Relaxed structures: GaPSe4

In GaPSe4, one Se atom in 32 was replaced by S, Sb or Te. All runs used one cell of 48 atoms, in which the atoms and the lattice relaxed.

GaPSe4 (P-42c), relaxed in r2SCAN+D3(BJ):
{"group": "P-42c", "cell": {"a": 6.1, "c": 8.889}, "sites": [["Ga", "2a", 0, 0, 0.25], ["P", "2d", 0, 0.5, 0.25], ["Se", "8n", 0.2025, 0.2719, 0.111]]}

GaPSe4 (P-42c), relaxed in r2SCAN+D3(BJ)-ATM:
{"group": "P-42c", "cell": {"a": 6.109, "c": 8.946}, "sites": [["Ga", "2a", 0, 0, 0.25], ["P", "2d", 0, 0.5, 0.25], ["Se", "8n", 0.2016, 0.2719, 0.1116]]}

S substituting for Se in GaPSe4 (P-42c), 1 in 32, relaxed in r2SCAN+D3(BJ):
48
Lattice="-12.1969 -0.0339 -0.0044 -0.0339 -12.1631 -0.001 -6.0786 6.0655 8.891" pbc="T T T"
Se -10.577 -10.954 0.977
Se -4.474 -10.923 0.99
Se -7.768 -7.344 0.979
Se -1.667 -7.334 0.989
Se -10.552 -4.88 0.99
Se -4.455 -4.869 0.992
Se -7.748 -1.244 0.988
Se -1.658 -1.222 0.991
Ga -12.208 -6.128 2.217
P -9.16 -6.118 2.221
Ga -6.111 -6.114 2.221
P -3.062 -6.106 2.223
Ga -12.199 -0.019 2.224
P -9.148 -0.016 2.216
Ga -6.1 0.005 2.224
P -3.052 0.007 2.231
Se -7.775 1.239 3.446
Se -10.548 -7.361 3.451
Se -4.45 -7.349 3.454
Se -13.87 -4.898 3.45
Se -7.771 -4.884 3.459
Se -10.534 -1.255 3.452
Se -4.446 -1.221 3.466
Se -13.861 1.208 3.465
Se -13.453 -7.764 5.429
Se -7.334 -7.773 5.416
Se -10.967 -4.469 5.425
Se -4.866 -4.453 5.41
Se -13.433 -1.685 5.423
Se -7.326 -1.653 5.418
Se -10.955 1.62 5.436
S -4.973 1.656 5.544
Ga -6.097 -6.113 6.65
P -6.088 -3.051 6.647
Ga -12.207 -6.116 6.666
P -12.197 -3.074 6.659
Ga -12.197 -0.034 6.665
Ga -6.112 0.002 6.676
P -12.186 3.013 6.672
P -6.092 2.985 6.665
Se -13.443 -4.455 7.895
Se -7.324 -4.441 7.883
Se -17.041 -1.688 7.867
Se -10.957 -1.69 7.895
Se -13.43 1.625 7.901
Se -7.35 1.64 7.925
Se -17.028 4.344 7.869
Se -10.942 4.394 7.911

S substituting for Se in GaPSe4 (P-42c), 1 in 32, relaxed in rVV10:
48
Lattice="-12.4135 -0.044 -0.0118 -0.044 -12.3654 0.0149 -6.1763 6.1501 8.8447" pbc="T T T"
Se -10.779 -11.156 0.934
Se -7.904 -7.472 0.929
Se -1.694 -7.459 0.937
Se -10.748 -4.98 0.941
Se -4.541 -4.965 0.943
Se -7.871 -1.261 0.932
Se -1.69 -1.232 0.931
Se -4.568 -11.106 0.956
Ga -12.429 -6.247 2.208
P -9.328 -6.234 2.214
Ga -6.22 -6.227 2.214
P -3.118 -6.215 2.217
Ga -12.419 -0.032 2.205
P -9.309 -0.025 2.203
Ga -6.204 0.006 2.22
P -3.112 0.007 2.223
Se -10.743 -7.495 3.486
Se -4.533 -7.477 3.49
Se -14.117 -5.003 3.486
Se -7.908 -4.99 3.499
Se -10.728 -1.285 3.474
Se -4.528 -1.249 3.495
Se -14.105 1.206 3.494
Se -7.915 1.246 3.48
Se -11.17 -4.563 5.348
Se -4.962 -4.548 5.34
Se -13.661 -1.721 5.344
Se -7.445 -1.689 5.343
Se -13.684 -7.908 5.367
Se -7.461 -7.911 5.351
Se -11.147 1.627 5.358
S -5.064 1.673 5.48
Ga -12.424 -6.232 6.641
Ga -6.204 -6.231 6.632
P -12.416 -3.141 6.626
P -6.193 -3.115 6.619
Ga -12.408 -0.049 6.632
Ga -6.213 -0.011 6.643
P -12.397 3.041 6.638
P -6.192 3.023 6.626
Se -13.676 -4.545 7.911
Se -7.442 -4.531 7.907
Se -17.341 -1.735 7.871
Se -11.152 -1.733 7.905
Se -13.654 1.63 7.919
Se -7.465 1.654 7.935
Se -17.333 4.392 7.875
Se -11.139 4.453 7.918

S substituting for Se in GaPSe4 (P-42c), 1 in 32, relaxed in r2SCAN+D3(BJ)-ATM:
48
Lattice="-12.2134 -0.0319 -0.0056 -0.0319 -12.1778 0.0094 -6.0869 6.0663 8.9434" pbc="T T T"
Se -10.589 -10.972 0.998
Se -4.478 -10.943 1.008
Se -7.778 -7.349 0.996
Se -1.668 -7.341 1.006
Se -10.567 -4.891 1.006
Se -4.461 -4.881 1.008
Se -7.759 -1.241 0.999
Se -1.66 -1.22 1.004
Ga -12.224 -6.135 2.237
P -9.172 -6.126 2.24
Ga -6.118 -6.122 2.24
P -3.066 -6.114 2.242
Ga -12.215 -0.02 2.237
P -9.161 -0.016 2.231
Ga -6.106 0.004 2.237
P -3.057 0.005 2.245
Se -10.562 -7.365 3.473
Se -4.455 -7.353 3.477
Se -13.888 -4.908 3.472
Se -7.78 -4.896 3.481
Se -10.549 -1.252 3.47
Se -4.452 -1.22 3.483
Se -13.879 1.203 3.48
Se -7.783 1.235 3.461
Se -13.46 -7.777 5.477
Se -7.337 -7.788 5.46
Se -10.986 -4.475 5.468
Se -4.876 -4.464 5.453
Se -13.443 -1.689 5.462
Se -7.327 -1.658 5.459
Se -10.972 1.618 5.472
S -4.986 1.654 5.585
Ga -12.221 -6.125 6.713
Ga -6.102 -6.127 6.697
P -12.214 -3.08 6.705
P -6.096 -3.061 6.691
Ga -12.211 -0.037 6.707
Ga -6.12 0 6.72
P -12.203 3.009 6.711
P -6.102 2.986 6.708
Se -13.453 -4.464 7.945
Se -7.326 -4.454 7.933
Se -17.07 -1.692 7.912
Se -10.976 -1.694 7.943
Se -13.442 1.62 7.946
Se -17.055 4.348 7.912
Se -7.357 1.639 7.971
Se -10.965 4.395 7.95

Sb substituting for Se in GaPSe4 (P-42c), 1 in 32, spin-polarized, relaxed in r2SCAN+D3(BJ):
48
Lattice="-12.2458 0.0589 0.0986 0.0587 -12.2711 -0.0178 -6.2194 6.1749 8.9565" pbc="T T T"
Se -4.263 -11.139 0.837
Se -7.839 -7.278 1.048
Se -1.725 -7.347 1.023
Se -4.489 -4.847 1.008
Se -1.57 -1.331 1.011
Se -10.473 -11.016 1.139
Se -10.638 -4.806 1.061
Se -7.785 -1.208 1.139
P -3.104 -6.087 2.247
P -2.976 -0.062 2.174
Ga -6.038 0.051 2.16
Ga -12.29 -6.042 2.315
P -9.222 -6.031 2.284
Ga -6.174 -6.034 2.265
Ga -12.188 0 2.362
P -9.169 0.002 2.421
Se -4.399 -1.245 3.426
Se -10.609 -7.258 3.54
Se -4.52 -7.277 3.5
Se -7.825 -4.771 3.483
Se -13.871 1.261 3.528
Se -13.941 -4.806 3.572
Se -10.568 -1.305 3.572
Se -7.119 1.625 3.602
Sb -4.952 1.632 5.077
Se -13.479 -7.76 5.455
Se -11.061 1.683 5.547
Se -7.519 -7.624 5.573
Se -11.051 -4.405 5.566
Se -4.919 -4.378 5.551
Se -13.557 -1.656 5.553
Se -7.471 -1.694 5.593
P -12.336 3.097 6.72
P -6.295 3.175 6.675
Ga -12.287 -6.103 6.751
Ga -6.134 -6.066 6.763
P -12.318 -3.034 6.8
P -6.178 -3.024 6.809
Ga -12.336 0.03 6.765
Ga -6.185 0.015 6.751
Se -13.632 1.716 7.913
Se -7.472 1.727 7.913
Se -13.529 -4.462 8.019
Se -17.202 4.54 8.016
Se -11.124 4.486 7.985
Se -7.35 -4.443 8.062
Se -11.142 -1.614 8.062
Se -17.244 -1.568 8.174

Sb substituting for Se in GaPSe4 (P-42c), 1 in 32, spin-polarized, relaxed in rVV10:
48
Lattice="-12.4549 0.0505 0.1058 0.0499 -12.4846 -0.056 -6.3261 6.3054 8.943" pbc="T T T"
Se -4.325 -11.385 0.709
Se -4.57 -4.948 0.936
Se -1.761 -7.482 0.971
Se -7.967 -7.404 0.993
Se -10.833 -4.909 0.98
Se -1.583 -1.384 0.989
Se -10.689 -11.213 1.059
Se -7.942 -1.23 1.092
Ga -6.153 0.054 2.109
P -3.157 -6.189 2.232
P -3.028 -0.09 2.166
Ga -12.505 -6.157 2.29
P -9.382 -6.131 2.261
Ga -6.284 -6.128 2.251
Ga -12.396 -0.015 2.377
P -9.313 0.041 2.435
Se -7.965 -4.837 3.493
Se -4.506 -1.248 3.468
Se -7.161 1.776 3.531
Se -10.794 -7.366 3.572
Se -4.605 -7.363 3.554
Se -14.171 -4.894 3.593
Se -10.728 -1.314 3.62
Se -14.122 1.265 3.567
Sb -4.984 1.672 5.059
Se -13.705 -7.897 5.36
Se -7.629 -7.737 5.478
Se -11.269 -4.466 5.486
Se -5.017 -4.431 5.467
Se -13.82 -1.672 5.509
Se -7.624 -1.706 5.522
Se -11.257 1.696 5.489
Ga -12.507 -6.211 6.702
Ga -6.244 -6.147 6.722
Ga -6.322 0.042 6.721
P -12.536 3.149 6.707
P -6.386 3.249 6.677
P -12.56 -3.086 6.781
P -6.296 -3.051 6.767
Ga -12.558 0.029 6.753
Se -7.618 1.787 7.932
Se -13.776 -4.565 8.028
Se -7.501 -4.497 8.042
Se -13.852 1.751 7.953
Se -11.295 4.572 8
Se -11.364 -1.649 8.097
Se -17.514 4.642 8.089
Se -17.567 -1.58 8.192

Sb substituting for Se in GaPSe4 (P-42c), 1 in 32, spin-polarized, relaxed in r2SCAN+D3(BJ)-ATM:
48
Lattice="-12.2653 0.0551 0.0988 0.0549 -12.2896 -0.0159 -6.2272 6.1809 9.0069" pbc="T T T"
Se -4.273 -11.165 0.85
Se -1.728 -7.353 1.034
Se -4.496 -4.861 1.019
Se -1.573 -1.331 1.02
Se -10.499 -11.044 1.146
Se -7.852 -7.284 1.057
Se -10.657 -4.823 1.07
Se -7.795 -1.201 1.156
P -2.981 -0.066 2.186
Ga -6.046 0.052 2.179
Ga -12.31 -6.056 2.329
P -3.11 -6.098 2.262
P -9.238 -6.042 2.297
Ga -6.185 -6.045 2.278
Ga -12.21 -0.007 2.375
P -9.187 0.004 2.434
Se -4.404 -1.246 3.441
Se -4.528 -7.285 3.516
Se -7.839 -4.784 3.498
Se -13.894 1.251 3.543
Se -10.625 -7.267 3.556
Se -13.964 -4.826 3.591
Se -10.584 -1.304 3.587
Se -7.122 1.626 3.625
Sb -4.963 1.626 5.108
Se -13.495 -7.775 5.491
Se -7.527 -7.642 5.606
Se -11.076 -4.415 5.603
Se -4.938 -4.39 5.588
Se -13.578 -1.664 5.593
Se -7.483 -1.701 5.633
Se -11.086 1.68 5.582
P -6.301 3.175 6.709
Ga -12.307 -6.116 6.791
Ga -6.149 -6.079 6.803
P -12.34 -3.043 6.841
P -6.192 -3.033 6.849
Ga -12.358 0.026 6.805
Ga -6.195 0.009 6.786
P -12.355 3.098 6.759
Se -13.648 1.717 7.955
Se -7.474 1.727 7.95
Se -11.146 4.488 8.027
Se -13.544 -4.474 8.064
Se -7.363 -4.454 8.104
Se -11.164 -1.62 8.103
Se -17.232 4.54 8.055
Se -17.277 -1.58 8.214

Te substituting for Se in GaPSe4 (P-42c), 1 in 32, relaxed in r2SCAN+D3(BJ):
48
Lattice="-12.2187 0.0803 0.0209 0.0803 -12.2641 -0.0271 -6.1639 6.1911 8.9343" pbc="T T T"
Se -4.36 -11.038 0.95
Se -10.455 -10.967 0.982
Se -7.748 -7.296 0.998
Se -1.651 -7.339 1.002
Se -10.532 -4.819 0.98
Se -4.413 -4.849 0.978
Se -1.658 -1.262 0.985
Se -7.782 -1.213 0.987
Ga -6.088 -6.051 2.226
P -3.027 -6.077 2.231
Ga -12.194 -6.027 2.24
P -9.134 -6.041 2.224
P -9.146 0.046 2.235
Ga -6.108 0.003 2.217
P -3.034 -0.002 2.205
Ga -12.201 0.051 2.222
Se -13.847 1.314 3.445
Se -10.531 -7.259 3.473
Se -4.437 -7.275 3.483
Se -13.839 -4.777 3.483
Se -7.742 -4.801 3.452
Se -10.55 -1.172 3.476
Se -4.431 -1.223 3.461
Se -7.724 1.256 3.481
Te -4.735 1.694 5.313
Se -13.409 -7.714 5.436
Se -7.335 -7.714 5.47
Se -10.96 -4.36 5.462
Se -4.877 -4.387 5.497
Se -13.446 -1.584 5.473
Se -7.364 -1.641 5.479
Se -11.001 1.767 5.461
Ga -6.118 -6.055 6.71
Ga -12.19 -6.041 6.683
P -12.21 -2.982 6.703
P -6.138 -3.016 6.729
Ga -6.129 0.027 6.709
Ga -12.22 0.092 6.701
P -12.24 3.162 6.694
P -6.149 3.168 6.707
Se -13.431 -4.39 7.936
Se -7.367 -4.418 7.949
Se -10.999 -1.573 7.947
Se -7.356 1.723 7.912
Se -13.455 1.756 7.936
Se -11.02 4.563 7.936
Se -17.155 -1.552 8.016
Se -17.178 4.649 8.004

Te substituting for Se in GaPSe4 (P-42c), 1 in 32, relaxed in r2SCAN+D3(BJ)-ATM:
48
Lattice="-12.231 0.0774 0.0286 0.0774 -12.2805 -0.0285 -6.1742 6.1987 8.9993" pbc="T T T"
Se -4.365 -11.058 0.961
Se -10.474 -10.99 0.996
Se -7.757 -7.3 1.013
Se -1.655 -7.341 1.013
Se -4.419 -4.861 0.989
Se -10.544 -4.834 0.998
Se -1.661 -1.258 0.994
Se -7.789 -1.206 1.008
P -9.146 -6.053 2.244
Ga -6.094 -6.06 2.243
P -3.034 -6.087 2.245
Ga -12.215 0.049 2.245
Ga -6.109 0.004 2.237
P -3.038 -0.003 2.223
Ga -12.208 -6.037 2.261
P -9.163 0.043 2.256
Se -10.543 -7.265 3.498
Se -4.443 -7.282 3.503
Se -13.857 -4.793 3.508
Se -7.752 -4.816 3.473
Se -10.564 -1.172 3.502
Se -4.434 -1.219 3.486
Se -7.734 1.245 3.502
Se -13.863 1.309 3.474
Te -4.75 1.693 5.354
Se -13.42 -7.728 5.49
Se -7.347 -7.724 5.516
Se -10.985 -4.366 5.514
Se -4.895 -4.395 5.543
Se -13.461 -1.586 5.52
Se -7.374 -1.644 5.526
Se -11.02 1.763 5.509
Ga -12.208 -6.051 6.737
P -12.256 3.156 6.749
Ga -6.131 -6.063 6.762
P -12.226 -2.981 6.756
P -6.149 -3.021 6.78
Ga -6.139 0.025 6.756
Ga -12.237 0.089 6.754
P -6.155 3.172 6.756
Se -13.442 -4.395 7.989
Se -7.378 -4.423 8.003
Se -11.017 -1.575 8.005
Se -7.362 1.726 7.964
Se -13.469 1.753 7.995
Se -11.043 4.563 7.99
Se -17.182 -1.557 8.077
Se -17.203 4.65 8.068
